Relaxed structures from a DFT study of CNH2 adsorbed on Ni/Si-terminated NiSi(010) (axes b < a < c)

They can include metastable forms and reference structures, such as a clean host or a free molecule. Learned potentials proposed many of the starting structures, and made any amorphous part.

A slab (CH2NNi40Si40), relaxed in rev-vdW-DF2 with the first 32 atoms held:
84
Lattice="11.2008 0 0 -5.6004 10.3126 0 0 0 22.5" pbc="T T F"
Ni 1.742 0.04 6
Ni 7.342 0.04 6
Si -0.473 0.931 6
Si 5.128 0.931 6
Ni 1.058 2.618 6
Ni 6.659 2.618 6
Si 3.273 3.509 6
Si 8.873 3.509 6
Ni 1.742 5.196 6
Ni 7.343 5.196 6
Si -0.473 6.087 6
Si 5.128 6.087 6
Ni 1.058 7.774 6
Ni 6.659 7.774 6
Si -2.328 8.666 6
Si 3.273 8.666 6
Si 2.328 1.647 7.682
Si 7.928 1.647 7.682
Ni -1.058 2.538 7.682
Ni 4.542 2.538 7.682
Si 0.473 4.225 7.682
Si 6.073 4.225 7.682
Ni -1.742 5.117 7.682
Ni 3.858 5.117 7.682
Si -3.273 6.803 7.682
Si 2.328 6.803 7.682
Ni -1.058 7.695 7.682
Ni 4.542 7.695 7.682
Si 0.473 9.382 7.682
Si 6.073 9.382 7.682
Ni -1.742 10.273 7.682
Ni 3.858 10.273 7.682
Si -0.445 0.925 9.329
Ni 1.062 2.633 9.335
Si 3.253 3.509 9.35
Si 8.87 3.53 9.342
Ni 1.743 5.212 9.347
Si 5.141 6.093 9.333
Ni 1.037 7.789 9.344
Ni 6.662 7.774 9.335
Si 3.248 8.671 9.339
Ni 1.747 0.054 9.384
Ni 7.338 0.054 9.368
Si 5.123 0.94 9.37
Ni 6.663 2.631 9.39
Ni 7.349 5.202 9.375
Si -0.484 6.089 9.372
Si -2.331 8.674 9.359
Ni -1.033 2.538 10.931
Si 7.998 1.655 11.033
Ni 4.5 2.547 11.042
Si 0.492 4.229 11.029
Si 6.03 4.24 11.033
Ni 3.855 5.141 10.991
Si 2.322 6.822 11.018
Ni 4.512 7.683 11.001
Si 6.058 9.331 10.999
Si 0.445 9.368 11.036
Ni 3.889 10.272 11.007
Si 2.281 1.681 11.092
Ni -1.702 5.107 11.096
Si -3.272 6.787 11.057
Ni -1.095 7.7 11.051
Ni -1.764 10.293 11.063
Ni 7.366 0.063 12.536
Ni 6.669 2.649 12.51
Ni 1.641 0.073 12.566
Si 5.243 0.911 12.645
Ni 7.33 5.202 12.584
Ni 1.75 5.272 12.569
Ni 1.086 7.831 12.587
Ni 6.626 7.793 12.586
Si 10.68 0.804 12.749
Ni 1.023 2.695 12.704
Si 8.818 3.444 12.698
Si 3.191 3.542 12.656
Si 5.187 6.042 12.68
Si -0.385 6.116 12.694
Si 3.234 8.639 12.681
Si -2.46 8.664 12.675
C -0.991 2.452 13.535
N -0.057 2.975 14.448
H -0.192 3.935 14.781
H 0.346 2.344 15.143

A slab (CH2NNi40Si40), relaxed in rev-vdW-DF2 with the first 32 atoms held:
84
Lattice="11.2008 0 0 -5.6004 10.3126 0 0 0 22.5" pbc="T T F"
Ni 1.742 0.04 6
Ni 7.342 0.04 6
Si -0.473 0.931 6
Si 5.128 0.931 6
Ni 1.058 2.618 6
Ni 6.659 2.618 6
Si 3.273 3.509 6
Si 8.873 3.509 6
Ni 1.742 5.196 6
Ni 7.343 5.196 6
Si -0.473 6.087 6
Si 5.128 6.087 6
Ni 1.058 7.774 6
Ni 6.659 7.774 6
Si -2.328 8.666 6
Si 3.273 8.666 6
Si 2.328 1.647 7.682
Si 7.928 1.647 7.682
Ni -1.058 2.538 7.682
Ni 4.542 2.538 7.682
Si 0.473 4.225 7.682
Si 6.073 4.225 7.682
Ni -1.742 5.117 7.682
Ni 3.858 5.117 7.682
Si -3.273 6.803 7.682
Si 2.328 6.803 7.682
Ni -1.058 7.695 7.682
Ni 4.542 7.695 7.682
Si 0.473 9.382 7.682
Si 6.073 9.382 7.682
Ni -1.742 10.273 7.682
Ni 3.858 10.273 7.682
Ni 7.342 0.036 9.335
Ni 1.765 0.05 9.345
Si -0.448 0.941 9.34
Si 8.851 3.502 9.334
Ni 7.343 5.207 9.337
Si -0.467 6.11 9.341
Si 5.153 6.089 9.346
Ni 6.662 7.794 9.346
Si 3.263 8.671 9.332
Si 5.137 0.941 9.356
Ni 1.066 2.635 9.37
Ni 6.657 2.638 9.382
Si 3.279 3.515 9.369
Ni 1.74 5.205 9.39
Ni 1.054 7.785 9.372
Si -2.314 8.665 9.372
Ni -1.763 5.12 10.934
Si 2.36 1.633 11.036
Si 7.935 1.596 11.004
Ni -1.091 2.534 11.018
Si 0.404 4.23 11.033
Ni 3.901 5.129 11.031
Si -3.292 6.806 11.03
Si 2.37 6.821 11.031
Ni 4.544 7.717 10.99
Si 6.075 9.4 11.018
Ni -1.703 10.28 11.044
Ni 3.886 10.265 11
Ni 4.567 2.555 11.062
Si 6.117 4.258 11.092
Ni -1.096 7.679 11.097
Si 0.472 9.364 11.054
Ni 1.039 2.638 12.534
Ni 1.737 5.226 12.509
Ni 1.717 0.092 12.585
Ni 7.368 0.055 12.588
Ni 6.751 2.654 12.573
Si 3.162 3.487 12.642
Ni 1.071 7.78 12.584
Ni 6.648 7.849 12.566
Si -0.432 0.902 12.679
Si 5.252 0.928 12.676
Si 8.908 3.396 12.745
Ni 7.366 5.276 12.705
Si -0.41 6.02 12.698
Si 5.201 6.118 12.656
Si 3.213 8.622 12.682
Si -2.414 8.693 12.69
C -1.809 5.039 13.532
N -2.747 5.574 14.436
H -2.608 6.536 14.759
H 8.056 4.951 15.141

A slab (CH2NNi40Si40), relaxed in rev-vdW-DF2 with the first 32 atoms held:
84
Lattice="11.2008 0 0 -5.6004 10.3126 0 0 0 22.5" pbc="T T F"
Ni 1.742 0.04 6
Ni 7.342 0.04 6
Si -0.473 0.931 6
Si 5.128 0.931 6
Ni 1.058 2.618 6
Ni 6.659 2.618 6
Si 3.273 3.509 6
Si 8.873 3.509 6
Ni 1.742 5.196 6
Ni 7.343 5.196 6
Si -0.473 6.087 6
Si 5.128 6.087 6
Ni 1.058 7.774 6
Ni 6.659 7.774 6
Si -2.328 8.666 6
Si 3.273 8.666 6
Si 2.328 1.647 7.682
Si 7.928 1.647 7.682
Ni -1.058 2.538 7.682
Ni 4.542 2.538 7.682
Si 0.473 4.225 7.682
Si 6.073 4.225 7.682
Ni -1.742 5.117 7.682
Ni 3.858 5.117 7.682
Si -3.273 6.803 7.682
Si 2.328 6.803 7.682
Ni -1.058 7.695 7.682
Ni 4.542 7.695 7.682
Si 0.473 9.382 7.682
Si 6.073 9.382 7.682
Ni -1.742 10.273 7.682
Ni 3.858 10.273 7.682
Ni 7.347 5.207 9.346
Si -0.47 6.082 9.341
Si 5.134 6.085 9.345
Ni 1.047 7.772 9.316
Ni 6.647 7.787 9.343
Si -2.348 8.672 9.341
Si 3.253 8.692 9.339
Ni 1.747 0.055 9.363
Ni 7.333 0.066 9.399
Si 5.13 0.946 9.352
Si -0.469 0.953 9.364
Ni 1.07 2.632 9.405
Ni 6.66 2.632 9.351
Si 3.282 3.499 9.368
Si 8.87 3.516 9.355
Ni 1.751 5.192 9.367
Si 6.068 4.227 11.016
Si 0.44 4.264 11.048
Ni -1.745 5.135 11.029
Ni 3.88 5.116 11.041
Si -3.293 6.798 11.035
Si 2.331 6.806 11.011
Ni -1.097 7.676 11.003
Ni 4.515 7.7 10.978
Si 0.469 9.292 10.997
Si 6.041 9.377 11.017
Ni -1.71 10.252 11.048
Ni 3.868 10.305 11.039
Si 2.374 1.631 11.066
Si 7.913 1.705 11.087
Ni 4.529 2.503 11.057
Ni -1.081 2.571 11.061
Ni 7.357 0.028 12.498
Ni 1.112 2.695 12.543
Ni 1.729 0.048 12.553
Si 5.276 0.789 12.64
Si -0.346 0.951 12.63
Ni 1.718 5.277 12.583
Ni 7.29 5.257 12.588
Ni 1.075 7.79 12.589
Ni 6.625 7.809 12.568
Ni 6.563 2.705 12.682
Si 8.73 3.524 12.663
Si 3.244 3.625 12.742
Si -0.427 6.091 12.7
Si 5.149 6.1 12.674
Si -2.435 8.616 12.659
Si 3.22 8.616 12.663
C 4.736 2.734 13.421
N 4.385 1.465 14.161
H 3.371 1.261 14.264
H 4.88 1.372 15.052

A slab (CH2NNi40Si40), relaxed in rev-vdW-DF2 with the first 32 atoms held:
84
Lattice="11.2008 0 0 -5.6004 10.3126 0 0 0 22.5" pbc="T T F"
Ni 1.742 0.04 6
Ni 7.342 0.04 6
Si -0.473 0.931 6
Si 5.128 0.931 6
Ni 1.058 2.618 6
Ni 6.659 2.618 6
Si 3.273 3.509 6
Si 8.873 3.509 6
Ni 1.742 5.196 6
Ni 7.343 5.196 6
Si -0.473 6.087 6
Si 5.128 6.087 6
Ni 1.058 7.774 6
Ni 6.659 7.774 6
Si -2.328 8.666 6
Si 3.273 8.666 6
Si 2.328 1.647 7.682
Si 7.928 1.647 7.682
Ni -1.058 2.538 7.682
Ni 4.542 2.538 7.682
Si 0.473 4.225 7.682
Si 6.073 4.225 7.682
Ni -1.742 5.117 7.682
Ni 3.858 5.117 7.682
Si -3.273 6.803 7.682
Si 2.328 6.803 7.682
Ni -1.058 7.695 7.682
Ni 4.542 7.695 7.682
Si 0.473 9.382 7.682
Si 6.073 9.382 7.682
Ni -1.742 10.273 7.682
Ni 3.858 10.273 7.682
Ni 1.743 0.056 9.347
Si 5.141 0.937 9.333
Ni 1.037 2.633 9.344
Ni 6.662 2.617 9.335
Si 3.248 3.515 9.339
Si 5.156 6.081 9.329
Ni 6.662 7.789 9.335
Si -2.348 8.665 9.35
Si 3.269 8.687 9.342
Ni 7.349 0.046 9.375
Si -0.484 0.933 9.372
Si 8.869 3.518 9.359
Ni 1.737 5.21 9.368
Ni 7.348 5.211 9.383
Si -0.477 6.097 9.37
Ni 1.063 7.787 9.39
Ni 4.568 7.694 10.93
Si 2.322 1.666 11.018
Ni 4.512 2.527 11.001
Si 0.444 4.212 11.036
Si 6.058 4.175 10.999
Ni 3.889 5.115 11.008
Si 2.398 6.811 11.033
Ni -1.101 7.703 11.042
Si 0.43 9.396 11.033
Si 6.092 9.385 11.03
Ni -1.745 10.298 10.991
Si 7.929 1.63 11.057
Ni -1.095 2.543 11.051
Ni -1.764 5.137 11.064
Si -3.32 6.837 11.093
Ni 3.898 10.263 11.096
Ni 1.765 5.22 12.536
Ni 1.068 7.805 12.51
Ni 7.33 0.045 12.583
Ni 1.75 0.116 12.57
Ni 6.626 2.637 12.586
Ni 1.085 2.675 12.587
Ni 7.241 5.23 12.566
Si -0.358 6.067 12.645
Si 5.187 0.886 12.68
Si -0.385 0.96 12.694
Si 3.233 3.483 12.681
Si 8.741 3.508 12.675
Si 5.08 5.962 12.748
Ni 6.623 7.851 12.705
Si 3.217 8.601 12.697
Si -2.41 8.699 12.656
C 4.611 7.611 13.533
N 5.544 8.132 14.449
H 5.411 9.092 14.781
H 5.944 7.5 15.145

A slab (CH2NNi40Si40), relaxed in rev-vdW-DF2 with the first 32 atoms held:
84
Lattice="11.2008 0 0 -5.6004 10.3126 0 0 0 22.5" pbc="T T F"
Ni 1.742 0.04 6
Ni 7.342 0.04 6
Si -0.473 0.931 6
Si 5.128 0.931 6
Ni 1.058 2.618 6
Ni 6.659 2.618 6
Si 3.273 3.509 6
Si 8.873 3.509 6
Ni 1.742 5.196 6
Ni 7.343 5.196 6
Si -0.473 6.087 6
Si 5.128 6.087 6
Ni 1.058 7.774 6
Ni 6.659 7.774 6
Si -2.328 8.666 6
Si 3.273 8.666 6
Si 2.328 1.647 7.682
Si 7.928 1.647 7.682
Ni -1.058 2.538 7.682
Ni 4.542 2.538 7.682
Si 0.473 4.225 7.682
Si 6.073 4.225 7.682
Ni -1.742 5.117 7.682
Ni 3.858 5.117 7.682
Si -3.273 6.803 7.682
Si 2.328 6.803 7.682
Ni -1.058 7.695 7.682
Ni 4.542 7.695 7.682
Si 0.473 9.382 7.682
Si 6.073 9.382 7.682
Ni -1.742 10.273 7.682
Ni 3.858 10.273 7.682
Si 5.152 0.926 9.334
Ni 6.666 2.625 9.346
Si 3.247 3.505 9.34
Si 8.867 3.497 9.347
Ni 1.749 5.203 9.338
Ni 7.365 5.214 9.319
Si -0.448 6.092 9.334
Si 5.141 6.112 9.339
Si -2.355 8.694 9.328
Ni 7.357 0.045 9.363
Ni 1.727 0.06 9.374
Si -0.484 0.936 9.373
Ni 1.052 2.63 9.4
Ni 1.073 7.783 9.369
Ni 6.644 7.798 9.375
Si 3.284 8.661 9.383
Ni 4.546 2.544 10.952
Si 6.118 4.245 10.972
Si 0.439 4.268 11.034
Ni -1.731 5.113 10.975
Ni 3.881 5.104 10.955
Si -3.254 6.793 11.017
Ni -1.082 7.715 10.963
Si 0.46 9.378 11.025
Ni -1.725 10.286 11.016
Si 2.39 1.687 11.055
Si 7.885 1.66 11.085
Ni -1.082 2.547 11.058
Si 2.299 6.724 11.08
Ni 4.494 7.666 11.107
Si 6.045 9.363 11.072
Ni 3.859 10.286 11.072
Ni 1.767 0.09 12.557
Ni 7.303 0.072 12.589
Ni 1.088 2.703 12.579
Ni 6.484 2.705 12.649
Ni 7.384 5.232 12.559
Ni 1.005 7.782 12.563
Ni 6.666 7.761 12.573
Si -2.411 8.615 12.649
Si 5.168 0.844 12.701
Si -0.359 0.954 12.658
Si 8.738 3.451 12.687
Ni 1.611 5.205 12.711
Si 5.213 5.99 12.749
Si -0.55 6.129 12.677
Si 3.126 8.642 12.666
Si 4.223 3.75 12.897
C 2.445 3.638 13.557
N 2.136 4.409 14.672
H 1.249 4.269 15.158
H 2.88 4.825 15.24
